Relaxed surfaces of PdMo2 (C2/m)

Miller indices refer to the conventional cell with roughly a = 4.4 Å, b = 9.4 Å, c = 15.5 Å, beta = 93.2°. A slab's termination, or an adsorbate's site, needn't be the most stable one. Unless it was free, the lattice is the bulk crystal's, which may come from another functional.

A (001) slab (14 Mo and 7 Pd atoms), relaxed in r2SCAN:
21
Lattice="4.4506 0 0 2.2253 4.7385 0 0 0 27.7009" pbc="T T F"
Pd 3.496 0 7.309
Pd 1.281 1.575 7.342
Pd 3.507 3.163 7.342
Mo 4.015 1.553 9.42
Mo 1.79 3.186 9.42
Mo 1.793 0 9.52
Mo 1.766 1.6 11.587
Mo 3.991 3.138 11.587
Mo 3.996 0 11.704
Pd 1.754 0 13.85
Mo 3.979 1.694 13.85
Mo 1.754 3.045 13.85
Mo 3.963 0 15.997
Mo 1.742 1.6 16.114
Mo 3.967 3.138 16.114
Mo 1.715 0 18.181
Mo 3.943 1.553 18.281
Mo 1.718 3.186 18.281
Pd 0.012 0 20.392
Pd 2.227 1.575 20.359
Pd 4.452 3.163 20.359

A (001) slab with F added as an adsorbate (1 F, 42 Mo and 21 Pd atoms), relaxed in r2SCAN with the first 36 atoms held:
64
Lattice="6.6759 4.7385 0 -6.6759 4.7385 0 0 0 27.7009" pbc="T T F"
Pd 1.281 1.575 6.092
Pd -0.944 3.163 6.092
Pd 3.507 3.163 6.092
Pd -3.18 4.738 6.059
Pd 1.271 4.738 6.059
Pd 5.722 4.738 6.059
Pd -0.944 6.314 6.092
Pd 3.507 6.314 6.092
Pd 1.281 7.902 6.092
Mo -0.435 1.553 8.17
Mo -2.66 3.186 8.17
Mo 1.79 3.186 8.17
Mo -2.66 6.291 8.17
Mo 1.79 6.291 8.17
Mo -0.435 7.924 8.17
Mo -4.882 4.738 8.27
Mo -0.432 4.738 8.27
Mo 4.019 4.738 8.27
Mo 1.766 1.6 10.337
Mo -0.459 3.138 10.337
Mo 3.991 3.138 10.337
Mo -0.459 6.339 10.337
Mo 3.991 6.339 10.337
Mo 1.766 7.877 10.337
Mo -2.68 4.738 10.454
Mo 1.77 4.738 10.454
Mo 6.221 4.738 10.454
Mo -0.471 1.694 12.6
Mo -2.697 3.045 12.6
Mo 1.754 3.045 12.6
Pd -4.922 4.738 12.6
Pd -0.471 4.738 12.6
Pd 3.979 4.738 12.6
Mo -2.697 6.432 12.6
Mo 1.754 6.432 12.6
Mo -0.471 7.783 12.6
Mo 1.734 4.738 14.736
Mo -2.711 4.738 14.752
Mo 6.182 4.738 14.751
Mo 1.737 1.598 14.852
Mo -0.48 3.136 14.867
Mo 3.957 3.131 14.867
Mo -0.48 6.341 14.867
Mo 3.957 6.346 14.867
Mo 1.737 7.879 14.852
Mo -4.964 4.738 16.917
Mo 3.927 4.738 16.949
Mo -0.505 1.566 17.022
Mo -2.743 3.165 17.015
Mo -0.523 4.738 16.957
Mo -2.743 6.312 17.015
Mo -0.505 7.911 17.022
Mo 1.716 3.189 17.063
Mo 1.716 6.288 17.063
Pd 2.225 1.585 19.108
Pd -0.004 3.184 19.12
Pd 4.465 3.174 19.108
Pd -6.662 4.738 19.115
Pd -2.241 4.738 19.113
Pd -0.004 6.293 19.12
Pd 4.465 6.303 19.108
Pd 2.225 7.892 19.108
Pd 2.242 4.738 19.17
F -3.844 4.738 20.714

A (001) slab with F added as an adsorbate (1 F, 42 Mo and 21 Pd atoms), relaxed in r2SCAN with the first 36 atoms held:
64
Lattice="6.6759 4.7385 0 -6.6759 4.7385 0 0 0 27.7009" pbc="T T F"
Pd 1.281 1.575 6.092
Pd -0.944 3.163 6.092
Pd 3.507 3.163 6.092
Pd -3.18 4.738 6.059
Pd 1.271 4.738 6.059
Pd 5.722 4.738 6.059
Pd -0.944 6.314 6.092
Pd 3.507 6.314 6.092
Pd 1.281 7.902 6.092
Mo -0.435 1.553 8.17
Mo -2.66 3.186 8.17
Mo 1.79 3.186 8.17
Mo -2.66 6.291 8.17
Mo 1.79 6.291 8.17
Mo -0.435 7.924 8.17
Mo -4.882 4.738 8.27
Mo -0.432 4.738 8.27
Mo 4.019 4.738 8.27
Mo 1.766 1.6 10.337
Mo -0.459 3.138 10.337
Mo 3.991 3.138 10.337
Mo -0.459 6.339 10.337
Mo 3.991 6.339 10.337
Mo 1.766 7.877 10.337
Mo -2.68 4.738 10.454
Mo 1.77 4.738 10.454
Mo 6.221 4.738 10.454
Mo -0.471 1.694 12.6
Mo -2.697 3.045 12.6
Mo 1.754 3.045 12.6
Pd -4.922 4.738 12.6
Pd -0.471 4.738 12.6
Pd 3.979 4.738 12.6
Mo -2.697 6.432 12.6
Mo 1.754 6.432 12.6
Mo -0.471 7.783 12.6
Mo 1.736 4.738 14.747
Mo 6.183 4.738 14.746
Mo -2.723 4.738 14.75
Mo 1.738 1.605 14.869
Mo -0.496 3.138 14.854
Mo 3.967 3.135 14.864
Mo -0.496 6.339 14.854
Mo 3.967 6.342 14.864
Mo 1.738 7.872 14.869
Mo -0.532 4.738 16.906
Mo -2.738 3.164 17.035
Mo 1.697 3.166 17.014
Mo -4.958 4.738 16.951
Mo 3.934 4.738 16.961
Mo -2.738 6.313 17.035
Mo 1.697 6.311 17.014
Mo -0.499 1.553 17.058
Mo -0.499 7.924 17.058
Pd 2.216 1.612 19.108
Pd -0.025 3.204 19.102
Pd 4.456 3.192 19.124
Pd -2.255 4.738 19.12
Pd 2.234 4.738 19.115
Pd -0.025 6.273 19.102
Pd 4.456 6.285 19.124
Pd 2.216 7.865 19.108
Pd -6.647 4.738 19.164
F -0.58 4.738 20.741

A (001) slab with F added as an adsorbate (1 F, 42 Mo and 21 Pd atoms), relaxed in r2SCAN with the first 36 atoms held:
64
Lattice="6.6759 4.7385 0 -6.6759 4.7385 0 0 0 27.7009" pbc="T T F"
Pd 1.281 1.575 6.092
Pd -0.944 3.163 6.092
Pd 3.507 3.163 6.092
Pd -3.18 4.738 6.059
Pd 1.271 4.738 6.059
Pd 5.722 4.738 6.059
Pd -0.944 6.314 6.092
Pd 3.507 6.314 6.092
Pd 1.281 7.902 6.092
Mo -0.435 1.553 8.17
Mo -2.66 3.186 8.17
Mo 1.79 3.186 8.17
Mo -2.66 6.291 8.17
Mo 1.79 6.291 8.17
Mo -0.435 7.924 8.17
Mo -4.882 4.738 8.27
Mo -0.432 4.738 8.27
Mo 4.019 4.738 8.27
Mo 1.766 1.6 10.337
Mo -0.459 3.138 10.337
Mo 3.991 3.138 10.337
Mo -0.459 6.339 10.337
Mo 3.991 6.339 10.337
Mo 1.766 7.877 10.337
Mo -2.68 4.738 10.454
Mo 1.77 4.738 10.454
Mo 6.221 4.738 10.454
Mo -0.471 1.694 12.6
Mo -2.697 3.045 12.6
Mo 1.754 3.045 12.6
Pd -4.922 4.738 12.6
Pd -0.471 4.738 12.6
Pd 3.979 4.738 12.6
Mo -2.697 6.432 12.6
Mo 1.754 6.432 12.6
Mo -0.471 7.783 12.6
Mo -2.707 4.739 14.75
Mo 1.731 4.739 14.758
Mo 6.18 4.732 14.75
Mo 1.728 1.602 14.869
Mo -0.488 3.128 14.86
Mo 3.952 3.14 14.864
Mo -0.49 6.341 14.864
Mo 3.977 6.343 14.854
Mo 1.749 7.874 14.859
Mo -4.976 4.741 16.933
Mo 3.937 4.764 16.948
Mo 1.731 3.173 17.049
Mo -0.504 4.721 16.979
Mo -2.742 6.276 17.021
Mo 1.705 6.291 17.011
Mo -0.527 7.923 16.968
Mo -0.499 1.578 17.071
Mo -2.732 3.177 17.058
Pd -2.198 1.617 19.143
Pd -4.444 3.157 19.105
Pd 4.404 3.15 19.069
Pd 2.241 4.804 19.133
Pd -4.459 6.248 19.106
Pd -0.024 6.361 19.088
Pd -0.02 9.419 19.123
Pd 0.047 3.176 19.152
Pd -2.2 4.702 19.153
F -0.608 7.89 20.731
